Relaxed structures: Fm-3m K2Pt(110) on F-43m InP(110)

2 cells of K2Pt(110) on 3 of InP(110), with [001] along [1-1-2]; the film is strained by −3.8% and −3.8% in the plane and +3.8% along its normal. The learned potential PET-MAD placed the film on the substrate, for up to three pairs of terminations. DFT then relaxed up to 6 Å on each side of the interface, with the rest of the substrate held and the rest of the film rigid, and the same atoms of each slab alone.

The interface (33 In, 36 K, 33 P and 18 Pt atoms), relaxed in r2SCAN+rVV10:
120
Lattice="4.162 5.886 0 -8.3241 5.886 0 0 0 60.48" pbc="T T F"
P -2.083 4.235 7.675
P 2.079 4.235 7.675
P -2.083 10.121 7.675
In -4.165 5.468 8.336
In -0.003 5.468 8.336
In -4.165 11.354 8.336
In -2.078 2.93 9.896
In -6.24 8.816 9.896
In -2.078 8.816 9.896
P 0.002 1.466 9.996
P -4.16 7.352 9.996
P 0.002 7.352 9.996
P -2.08 4.383 12.03
P 2.082 4.383 12.03
P -2.08 10.269 12.03
In -4.16 5.865 12.09
In 0.002 5.865 12.09
In -4.16 11.752 12.09
P 0 1.472 14.136
In -2.081 2.943 14.136
In 2.081 2.943 14.136
P -4.162 7.357 14.136
P 0 7.357 14.136
In -2.081 8.829 14.136
In 0 0 16.217
P -6.243 4.414 16.217
P -2.081 4.415 16.217
P 2.081 4.415 16.217
In -4.162 5.886 16.217
In 0 5.886 16.217
P 0 1.472 18.298
In -2.081 2.943 18.298
In 2.081 2.943 18.298
P -4.162 7.357 18.298
P 0 7.357 18.298
In -2.081 8.829 18.298
In 0 0 20.379
P -6.243 4.414 20.379
P -2.081 4.415 20.379
P 2.081 4.415 20.379
In -4.162 5.886 20.379
In 0 5.886 20.379
P 0 1.472 22.46
In -2.081 2.943 22.46
In 2.081 2.943 22.46
P -4.162 7.357 22.46
P 0 7.357 22.46
In -2.081 8.829 22.46
P -2.077 4.399 24.531
P 2.088 4.429 24.531
In -4.178 5.849 24.525
In -8.281 5.862 24.491
In -0.009 5.884 24.525
P -2.076 10.225 24.627
P 0.058 1.536 26.542
In -2.09 2.952 26.627
P -4.153 7.256 26.622
P 0.003 7.357 26.63
In -6.122 8.846 26.624
In -2.112 8.778 26.828
In -4.093 11.317 28.044
In 0.014 5.538 28.373
P -2.061 4.23 28.779
P 2.191 4.309 28.886
In -3.971 6.044 28.929
P -6.184 4.381 29.081
Pt -2.919 8.299 29.859
K -7.01 7.692 30.455
K 0.324 8.439 30.613
Pt 1.208 5.327 30.795
K -1.792 5.642 31.512
K -4.336 10.404 31.555
K -4.237 6.789 33.514
Pt -7.27 6.613 33.613
K -1.895 9.528 33.606
K 0.149 3.731 33.653
Pt -3.064 3.849 33.704
K 2.047 6.801 33.694
K -2.066 5.18 36.353
Pt 1.083 5.22 36.354
K -6.228 8.123 36.353
Pt -3.079 8.163 36.354
K 0.07 8.198 36.354
K -4.092 11.141 36.354
Pt -3.079 3.748 39.103
K 0.07 3.784 39.103
Pt -7.241 6.691 39.103
K -4.092 6.727 39.103
K 2.096 6.652 39.103
K -2.066 9.595 39.103
K -2.066 5.18 41.852
Pt 1.083 5.22 41.852
K -6.228 8.123 41.852
Pt -3.079 8.163 41.852
K 0.07 8.198 41.852
K -4.092 11.141 41.852
Pt -3.079 3.748 44.602
K 0.07 3.784 44.602
Pt -7.241 6.691 44.602
K -4.092 6.727 44.602
K 2.096 6.652 44.601
K -2.066 9.595 44.601
K -2.066 5.18 47.351
Pt 1.083 5.22 47.351
K -6.228 8.123 47.351
Pt -3.079 8.163 47.351
K 0.07 8.198 47.351
K -4.092 11.141 47.351
K 0.074 3.787 50.065
K 2.094 6.648 50.068
K -4.088 6.73 50.065
K -2.068 9.591 50.068
Pt -3.081 3.747 50.153
Pt -7.243 6.69 50.153
Pt 1.082 5.212 52.713
Pt -3.08 8.155 52.713
K -2.02 5.236 52.86
K 0.036 8.141 52.86
K -6.182 8.179 52.86
K -4.126 11.084 52.86

The strained slab of Fm-3m K2Pt(110) alone (36 K and 18 Pt atoms), relaxed in r2SCAN+rVV10:
54
Lattice="4.162 5.886 0 -8.3241 5.886 0 0 0 35.84" pbc="T T F"
K -2.011 5.217 6.914
K 0.045 8.122 6.911
K -6.173 8.16 6.914
K -4.117 11.065 6.911
Pt 1.093 5.194 7.06
Pt -3.069 8.137 7.06
Pt -3.071 3.725 9.62
Pt -7.233 6.668 9.62
K 0.084 3.765 9.707
K 2.104 6.627 9.705
K -4.078 6.708 9.707
K -2.058 9.57 9.705
K -2.057 5.158 12.421
Pt 1.092 5.198 12.422
K -6.219 8.101 12.421
Pt -3.07 8.141 12.422
K 0.079 8.176 12.422
K -4.083 11.119 12.422
Pt -3.07 3.727 15.171
K 0.079 3.762 15.171
K 2.105 6.63 15.171
Pt -7.232 6.67 15.171
K -4.083 6.705 15.171
K -2.057 9.573 15.171
K -2.057 5.158 17.92
Pt 1.092 5.198 17.921
K -6.219 8.101 17.92
Pt -3.07 8.141 17.921
K 0.079 8.176 17.921
K -4.083 11.119 17.921
Pt -3.07 3.727 20.67
K 0.079 3.762 20.67
K 2.105 6.63 20.669
Pt -7.232 6.67 20.67
K -4.083 6.705 20.67
K -2.057 9.573 20.669
K -2.057 5.158 23.419
Pt 1.092 5.198 23.419
K -6.219 8.101 23.419
Pt -3.07 8.141 23.419
K 0.079 8.176 23.419
K -4.083 11.119 23.419
K 0.084 3.765 26.133
K 2.103 6.626 26.137
K -4.079 6.708 26.133
K -2.059 9.569 26.137
Pt -3.072 3.725 26.221
Pt -7.234 6.668 26.221
Pt 1.091 5.19 28.782
Pt -3.071 8.133 28.782
K -2.011 5.214 28.929
K 0.045 8.119 28.928
K -6.173 8.157 28.929
K -4.117 11.062 28.928
